Relaxed structures: R-3c Zr3O(0001) on Fd-3m LaRu2(111)

1 cell of Zr3O(0001) on 1 of LaRu2(111), with [11-20] along [10-1]; the film is strained by −4.1% and −4.1% in the plane and +3.3% along its normal. The learned potential PET-MAD placed the film on the substrate, for up to three pairs of terminations. DFT then relaxed up to 6 Å on each side of the interface, with the rest of the substrate held and the rest of the film rigid, and the same atoms of each slab alone.

The interface (6 La, 5 O, 12 Ru and 15 Zr atoms), relaxed in r2SCAN+rVV10:
38
Lattice="5.4147 0 0 -2.7073 4.6892 0 0 0 40.32" pbc="T T F"
La 2.704 4.685 6.987
Ru 2.702 0.001 8.498
Ru 1.372 2.322 8.495
Ru 4.055 2.333 8.498
La 2.695 4.685 10.24
Ru -0.011 3.122 10.682
La 2.7 1.561 11.319
Ru 0 1.563 12.957
Ru -1.354 3.908 12.957
Ru 1.354 3.908 12.957
La 2.635 1.546 14.595
Ru 5.313 0.008 15.134
La -0.105 3.063 15.661
Ru 4.14 0.41 17.357
Ru 2.581 2.933 17.428
Ru 1.481 0.676 17.475
La -0.251 2.715 18.924
Ru 2.755 1.276 19.718
Zr 1.445 3.508 21.401
Zr 1.364 0.403 21.607
Zr 4.109 1.927 21.858
O 0.636 2.03 22.986
Zr 5.134 0.449 24.344
Zr 2.386 2.01 24.33
Zr -0.202 3.605 24.308
O 3.337 0.485 25.669
Zr 1.542 0.44 27.02
Zr 4.201 2.032 27.026
Zr 1.543 3.621 27.019
O 3.331 3.595 28.36
Zr -0.245 0.464 29.681
Zr 2.409 2.056 29.675
Zr -0.293 3.559 29.677
O 0.626 2.028 30.979
Zr 1.565 0.482 32.309
Zr 4.232 1.994 32.3
Zr 1.488 3.614 32.312
O 3.337 0.471 33.368

The slab of Fd-3m LaRu2(111) alone (6 La and 12 Ru atoms), relaxed in r2SCAN+rVV10:
18
Lattice="5.4147 0 0 -2.7073 4.6892 0 0 0 25.6" pbc="T T F"
La 2.704 4.685 6.684
Ru 2.702 0.001 8.195
Ru 1.372 2.322 8.192
Ru 4.055 2.333 8.195
La 2.695 4.685 9.937
Ru -0.011 3.122 10.379
La 2.7 1.561 11.016
Ru 0 1.563 12.654
Ru -1.354 3.908 12.654
Ru 1.354 3.908 12.654
La 2.715 1.562 14.357
Ru -2.696 4.686 14.758
La -0.001 3.132 15.434
Ru 1.255 0.73 17.172
Ru 4.18 0.722 17.173
Ru 2.712 3.26 17.172
Ru 2.718 1.573 18.886
La 0.003 3.133 18.887

The strained slab of R-3c Zr3O(0001) alone (5 O and 15 Zr atoms), relaxed in r2SCAN+rVV10:
20
Lattice="5.4147 0 0 -2.7073 4.6892 0 0 0 25.6" pbc="T T F"
Zr 1.625 0.39 6.943
Zr 1.638 3.476 6.949
Zr -1.028 1.933 6.96
O 0.752 1.933 8.293
Zr -0.168 0.391 9.587
Zr 2.549 1.904 9.579
Zr -0.116 3.506 9.586
O 3.46 0.372 10.93
Zr 1.669 0.341 12.28
Zr -1.086 1.933 12.286
Zr 1.67 3.522 12.279
O -1.956 3.496 13.62
Zr -0.118 0.365 14.942
Zr 2.536 1.958 14.935
Zr -0.166 3.46 14.938
O 0.753 1.929 16.239
Zr 1.692 0.384 17.57
Zr -1.056 1.895 17.561
Zr 1.615 3.515 17.572
O 3.464 0.372 18.629

The interface (6 La, 5 O, 12 Ru and 15 Zr atoms), relaxed in r2SCAN+rVV10:
38
Lattice="5.4147 0 0 -2.7073 4.6892 0 0 0 40.32" pbc="T T F"
La 2.704 4.685 7.447
Ru 2.702 0.001 8.959
Ru 1.372 2.322 8.955
Ru 4.055 2.333 8.959
La 2.695 4.685 10.701
Ru -0.011 3.122 11.142
La 2.7 1.561 11.78
Ru 0 1.563 13.417
Ru -1.354 3.908 13.417
Ru 1.354 3.908 13.417
La 2.768 1.592 15.053
Ru 0.095 0.051 15.569
La 0.054 3.183 16.155
Ru 0.993 0.651 17.774
Ru 3.946 0.827 17.907
Ru 2.676 2.923 18.02
La -0.146 3.215 19.521
Ru 2.336 1.583 20.14
O 1.388 0.005 21.227
Zr 3.093 3.076 22.177
Zr 0.372 1.457 22.41
Zr 3.084 0.001 22.522
O 3.967 1.622 23.721
Zr 2.173 1.669 25.043
Zr -0.558 3.151 25.039
Zr 4.847 0.048 25.093
O 1.223 3.178 26.409
Zr 3.023 0.021 27.764
Zr 0.365 1.611 27.758
Zr 3.025 3.203 27.757
O 1.233 0.048 29.092
Zr 4.86 0.074 30.418
Zr 2.163 1.581 30.413
Zr -0.602 3.17 30.41
O 3.947 1.611 31.7
Zr 3.048 0.068 33.07
Zr 0.324 1.619 33.066
Zr 3.053 3.157 33.07

The strained slab of R-3c Zr3O(0001) alone (5 O and 15 Zr atoms), relaxed in r2SCAN+rVV10:
20
Lattice="5.4147 0 0 -2.7073 4.6892 0 0 0 25.6" pbc="T T F"
O -1.467 4.625 6.887
Zr 0.341 1.461 7.963
Zr 3.099 3.078 7.963
Zr 0.307 4.668 7.953
O 3.953 1.508 9.315
Zr 2.158 1.525 10.616
Zr -0.544 3.053 10.613
Zr 2.122 4.63 10.617
O 1.244 3.072 11.962
Zr 0.377 1.508 13.314
Zr 3.037 3.099 13.313
Zr 0.328 4.607 13.32
O -1.463 4.633 14.649
Zr 2.176 1.478 15.97
Zr -0.589 3.066 15.966
Zr 2.165 4.66 15.974
O 3.959 1.508 17.256
Zr 0.336 1.516 18.622
Zr 3.065 3.054 18.627
Zr 0.353 4.654 18.626

The interface (6 La, 5 O, 12 Ru and 15 Zr atoms), relaxed in r2SCAN+rVV10:
38
Lattice="5.4147 0 0 -2.7073 4.6892 0 0 0 40.32" pbc="T T F"
La 2.712 1.558 7.372
Ru 0.021 3.115 7.399
Ru -0.003 1.444 9.146
Ru -1.438 3.952 9.153
Ru 1.453 3.965 9.153
La 2.705 1.56 10.829
Ru 2.707 4.682 11.524
La -0.001 3.12 11.917
Ru 1.354 0.781 13.641
Ru 4.061 0.781 13.641
Ru 2.707 3.126 13.641
La -0.025 3.139 15.241
Ru 2.656 1.578 16.011
La 5.358 0.01 16.205
Ru 1.233 2.294 18.146
Ru -0.151 4.667 18.142
Ru -1.35 2.397 18.153
La 2.459 4.638 19.222
Zr 2.497 1.493 20.788
Zr -0.226 3.03 20.889
Zr 2.582 4.466 21.878
O 3.607 2.711 22.615
Zr 4.434 1.236 24.018
Zr 1.794 2.672 24.027
Zr -0.796 4.242 24.02
O 0.973 4.265 25.379
Zr 2.738 1.112 26.735
Zr 0.079 2.701 26.73
Zr 2.739 4.293 26.729
O 0.949 1.139 28.069
Zr 4.579 1.166 29.391
Zr 1.875 2.672 29.387
Zr -0.887 4.261 29.385
O 3.66 2.703 30.688
Zr 2.785 1.119 32.01
Zr 0.054 2.743 32.019
Zr 2.718 4.242 32.022
O 0.949 4.271 33.078

The slab of Fd-3m LaRu2(111) alone (6 La and 12 Ru atoms), relaxed in r2SCAN+rVV10:
18
Lattice="5.4147 0 0 -2.7073 4.6892 0 0 0 25.6" pbc="T T F"
La 2.712 1.558 6.686
Ru 0.021 3.115 6.713
Ru -0.003 1.444 8.46
Ru -1.438 3.952 8.467
Ru 1.453 3.965 8.467
La 2.705 1.56 10.143
Ru 2.707 4.682 10.839
La -0.001 3.12 11.232
Ru 1.354 0.781 12.956
Ru 4.061 0.781 12.956
Ru 2.707 3.126 12.956
La 0.036 3.137 14.573
Ru 2.792 1.586 15.209
La 0.007 0.006 15.666
Ru 2.5 0.011 17.402
Ru 1.18 2.242 17.429
Ru 4.026 2.338 17.404
La 2.175 4.388 18.959
